Relaxed point defects in C2N2Se (Cmce)

Each is one defect in a periodic cell, named by the atoms that it adds and removes. Nearby atoms may have rearranged, and its site needn't be the most stable one. Unless it was free, the lattice is the bulk crystal's, which may come from another functional.

Ni in place of one C atom (C31N32NiSe16, charge -1, atomic moments summing to 0.9 μB), loosely relaxed in r2SCAN+rVV10:
80
Lattice="8.9219 -7.1535 0 8.9219 7.1535 0 0 0 12.639" pbc="T T T"
N 10.776 4.152 1.342
N 2.69 0.582 1.396
N 6.742 3.913 1.446
Ni 10.964 -5.036 1.465
N 11.656 -3.307 1.462
C 12.322 -2.349 1.522
C 10.312 1.109 1.539
Se 8.908 2.335 1.497
C 5.985 4.792 1.506
C 11.548 5.011 1.49
Se 13.633 -1.019 1.602
N 16.035 0.233 1.635
N 11.23 0.395 1.557
C 7.618 0.984 1.602
N 5.802 -3.768 1.665
C 5.175 -2.778 1.718
N 6.697 0.275 1.659
C 7.851 -6.024 1.783
Se 3.812 -0.741 1.84
Se 8.832 -4.53 2.102
N 11.095 -3.019 4.671
C 10.209 -2.268 4.674
Se 8.866 -0.985 4.701
Se 4.423 2.612 4.679
Se 13.329 2.587 4.689
N 6.688 4.127 4.704
N 11.053 4.109 4.745
C 7.553 4.903 4.676
C 10.196 4.892 4.705
Se 8.881 6.203 4.661
C 7.542 -2.286 4.771
N 11.137 0.518 4.827
N 15.516 0.516 4.832
N 2.221 0.553 4.832
C 3.088 1.324 4.766
C 5.744 1.311 4.791
C 12.009 1.285 4.786
C 14.655 1.294 4.769
N 6.672 -3.049 4.865
N 6.618 0.55 4.872
C 10.247 -4.806 7.821
N 11.112 -4.033 7.768
C 3.139 -1.238 7.846
N 2.274 -0.463 7.813
C 7.588 2.342 7.825
C 10.244 2.346 7.83
N 6.72 3.112 7.781
N 11.112 3.118 7.793
Se 8.925 -6.113 7.892
C 7.593 -4.818 7.892
N 6.722 -4.05 7.885
Se 4.461 -2.543 7.891
Se 13.377 -2.53 7.879
C 5.792 -1.245 7.895
C 12.052 -1.229 7.88
C 14.712 -1.236 7.898
N 6.66 -0.473 7.881
N 11.184 -0.458 7.864
N 15.586 -0.47 7.897
Se 8.916 1.046 7.89
N 11.293 -4.081 10.971
N 2.206 -0.489 11.024
Se 4.522 0.952 11.04
C 3.21 2.267 10.998
C 5.841 2.259 11.027
N 6.688 3.056 11.022
N 11.216 3.112 11.023
N 6.736 -4.044 11.116
Se 8.979 -2.598 11.142
C 7.658 -1.293 11.149
C 10.301 -1.281 11.126
N 6.808 -0.502 11.121
N 11.16 -0.498 11.119
N 15.652 -0.496 11.132
Se 13.436 1.074 11.137
C 12.104 2.366 11.08
C 14.775 2.357 11.142
Se 8.932 4.595 11.055
C 7.6 5.888 11.105
C 10.255 5.899 11.05

Ni in place of one C atom (C31N32NiSe16, charge +1, atomic moments summing to 0.9 μB), loosely relaxed in r2SCAN+rVV10:
80
Lattice="8.9219 -7.1535 0 8.9219 7.1535 0 0 0 12.639" pbc="T T T"
Ni 10.233 -4.707 0.728
N 10.969 -3.06 1.224
N 9.915 -6.342 1.323
N 6.332 -2.931 1.346
N 15.03 0.805 1.431
C 5.396 -2.261 1.517
C 11.676 -2.172 1.463
N 10.451 0.385 1.503
C 14.255 -2.025 1.648
C 9.624 1.195 1.605
N 10.762 3.902 1.638
N 6.186 4.338 1.637
Se 12.862 -0.777 1.669
N 6.079 0.614 1.665
C 6.984 1.342 1.701
C 16.055 1.291 1.677
C 11.638 4.664 1.704
Se 3.97 -1.123 1.822
Se 8.384 2.567 1.75
Se 8.827 -5.407 2.395
N 2.11 0.795 4.475
N 10.941 -2.821 4.593
C 2.989 1.549 4.592
N 6.625 -2.809 4.731
C 7.471 -2.012 4.741
C 10.102 -2.019 4.66
N 11.089 0.772 4.737
N 15.497 0.79 4.703
C 11.959 1.542 4.746
C 14.616 1.549 4.731
Se 8.792 -0.703 4.77
C 5.637 1.539 4.835
Se 4.318 2.843 4.75
Se 13.286 2.848 4.772
C 10.133 5.054 4.849
Se 8.791 6.332 4.829
N 6.507 0.772 4.887
N 6.575 4.294 4.903
N 11.031 4.318 4.854
C 7.459 5.047 4.885
N 2.519 -0.075 7.75
Se 9.156 -5.76 7.82
C 3.38 -0.854 7.793
C 12.324 -0.874 7.834
C 14.967 -0.87 7.808
N 11.463 -0.093 7.807
N 15.82 -0.082 7.752
C 10.493 -4.465 7.925
C 7.85 -4.432 7.866
N 7.006 -3.634 7.893
Se 4.707 -2.155 7.866
Se 13.651 -2.177 7.908
C 6.027 -0.842 7.867
N 6.89 -0.062 7.891
Se 9.186 1.411 7.889
C 7.874 2.73 7.939
C 10.518 2.711 7.882
N 11.38 3.491 7.871
N 11.358 -3.691 8.009
N 7.018 3.516 7.972
N 11.495 -1.328 10.937
N 7.124 -1.21 10.938
Se 13.783 0.348 10.874
Se 9.229 -3.35 10.999
C 10.598 -2.067 10.955
C 7.937 -2.035 10.998
N 2.616 -1.259 11.009
N 16.053 -1.122 10.971
Se 4.826 0.259 10.996
C 12.433 1.623 10.977
C 15.107 1.636 10.975
Se 9.273 3.905 11.009
C 7.984 5.243 10.983
C 10.639 5.157 10.992
N 7.068 -4.769 11.066
C 6.089 1.625 11.111
N 6.933 2.423 11.136
N 11.54 2.363 11.056
C 3.483 1.358 11.618
N 2.585 1.912 12.108

Ni in place of one C atom (C31N32NiSe16, charge -2), loosely relaxed in r2SCAN+rVV10:
80
Lattice="8.9219 -7.1535 0 8.9219 7.1535 0 0 0 12.639" pbc="T T T"
Se 8.767 -4.941 1.059
N 5.062 -3.719 1.095
C 4.042 -3.181 1.27
C 16.597 0.784 1.319
N 15.816 -0.084 1.435
Se 9.24 2.493 1.42
N 10.566 4.398 1.396
N 7.516 -0.135 1.495
C 8.225 0.792 1.479
C 10.754 1.432 1.512
N 6.568 3.436 1.492
C 5.83 4.334 1.55
C 11.757 4.713 1.463
Se 13.526 -1.429 1.613
N 11.705 0.762 1.594
C 12.153 -2.714 1.723
N 11.5 -3.679 1.869
Se 3.458 -0.471 2.001
Ni 10.767 -5.318 2.117
N 2.003 0.227 2.791
Se 9.273 6.305 3.787
N 6.834 -2.897 4.408
C 10.48 5.04 4.362
C 7.765 -2.205 4.469
Se 9.162 -0.992 4.638
N 15.714 0.717 4.644
C 14.821 1.461 4.609
Se 13.46 2.73 4.606
C 7.863 5.045 4.628
N 7.09 0.74 4.731
C 6.21 1.5 4.746
N 11.251 4.255 4.745
C 10.422 -2.341 4.846
Se 4.795 2.685 4.796
N 6.94 4.341 4.763
C 12.196 1.394 4.85
N 11.286 -3.102 5.011
N 11.393 0.565 4.998
C 3.654 1.302 5.313
N 2.941 0.489 5.742
N 6.714 -4.123 7.513
C 7.538 -4.938 7.6
N 6.426 -0.511 7.749
N 15.346 -0.516 7.708
Se 8.788 -6.295 7.799
C 5.58 -1.305 7.819
C 14.51 -1.315 7.815
C 7.494 2.265 7.83
N 6.639 3.051 7.798
Se 4.33 -2.678 7.884
Se 8.764 0.913 7.897
C 10.148 2.149 7.932
N 11.06 2.868 7.939
C 10.152 -5.041 7.962
Se 13.245 -2.664 7.982
C 11.868 -1.421 8.006
N 10.973 -0.68 8.001
N 11.006 -4.262 8.084
C 2.939 -1.491 8.188
N 2.027 -0.795 8.37
N 6.694 -3.898 10.788
C 5.826 -4.663 10.891
N 6.606 -0.309 10.946
N 15.564 -0.314 10.888
N 6.666 3.265 10.915
C 7.488 -1.06 11.019
C 16.455 -1.049 11.008
Se 13.375 1.25 11.041
C 5.785 2.515 11.026
Se 8.872 -2.293 11.103
C 12.115 2.617 11.084
N 11.289 3.435 11.1
C 12.083 -4.49 11.234
N 11.279 -3.651 11.221
C 10.126 -0.92 11.185
N 10.97 -0.121 11.202
Se 4.402 1.279 11.215
Se 8.914 4.882 11.177
C 1.229 -0.903 11.367
N 2.048 -0.085 11.463

Ni in place of one C atom (C31N32NiSe16, charge -4), loosely relaxed in r2SCAN+rVV10:
80
Lattice="8.9219 -7.1535 0 8.9219 7.1535 0 0 0 12.639" pbc="T T T"
N 6.504 -3.661 0.492
C 5.49 -3.953 1.011
N 6.529 -0.129 1.293
C 7.431 0.59 1.439
Se 3.946 -1.683 1.544
N 15.725 -0.204 1.455
N 6.522 3.474 1.589
C 5.777 4.364 1.631
Se 13.473 -1.4 1.697
N 11.038 -0.038 1.738
C 16.532 0.623 1.657
C 10.107 0.657 1.707
Se 8.732 1.905 1.718
N 11.179 -3.39 1.839
C 12.087 -2.665 1.785
N 2.893 -0.343 1.793
C 11.708 4.005 1.889
Se 8.855 -5.256 1.962
N 10.816 3.278 2.072
Ni 1.742 0.561 2.648
Se 9.152 6.187 3.975
N 2.399 1.468 4.087
N 6.879 -2.364 4.446
N 6.642 1.265 4.468
C 7.663 -1.528 4.643
N 15.665 0.935 4.63
C 3.213 2.149 4.576
C 10.6 5.308 4.641
C 14.835 1.748 4.664
C 5.842 2.088 4.653
Se 13.599 3.131 4.78
N 6.651 4.766 4.85
C 12.196 1.923 4.934
Se 4.563 3.399 4.941
N 11.128 -2.248 5.001
C 10.258 -1.478 4.993
Se 8.918 -0.198 4.961
N 11.276 1.215 4.986
N 11.555 4.777 5.048
C 7.808 4.963 4.956
Se 9.057 3.852 7.191
N 7.066 -3.44 7.423
C 7.682 -4.419 7.536
C 5.771 -0.22 7.634
N 6.613 0.584 7.567
Se 8.77 -5.915 7.674
N 15.176 0.13 7.736
C 7.361 3.797 7.714
C 10.225 -4.758 7.789
Se 4.716 -1.837 7.794
C 3.161 -0.842 7.801
N 2.161 -0.246 7.798
N 11.118 -4.018 7.874
C 14.296 -0.617 7.873
C 11.534 -0.853 8.027
N 10.469 -0.383 8.021
Se 13.048 -1.981 8.058
N 12.241 3.518 8.061
N 6.242 3.775 8.08
C 12.468 2.371 8.218
N 6.593 -4.861 10.308
C 14.599 1.646 10.616
N 6.653 -1.125 10.753
N 15.501 -1.222 10.886
C 7.46 5.177 10.942
N 2.079 -1.184 11.014
Se 4.373 0.325 10.997
C 10.128 5.203 11.028
Se 13.283 0.435 11.07
C 5.703 1.615 11.091
Se 8.804 3.901 11.086
C 3.05 1.61 11.243
C 11.957 1.724 11.233
N 6.56 2.394 11.171
N 11.02 -1.231 11.346
N 11.112 -4.772 11.371
C 7.412 -1.768 11.356
N 11.063 2.444 11.415
C 10.045 -1.812 11.606
Se 8.565 -2.833 12.325
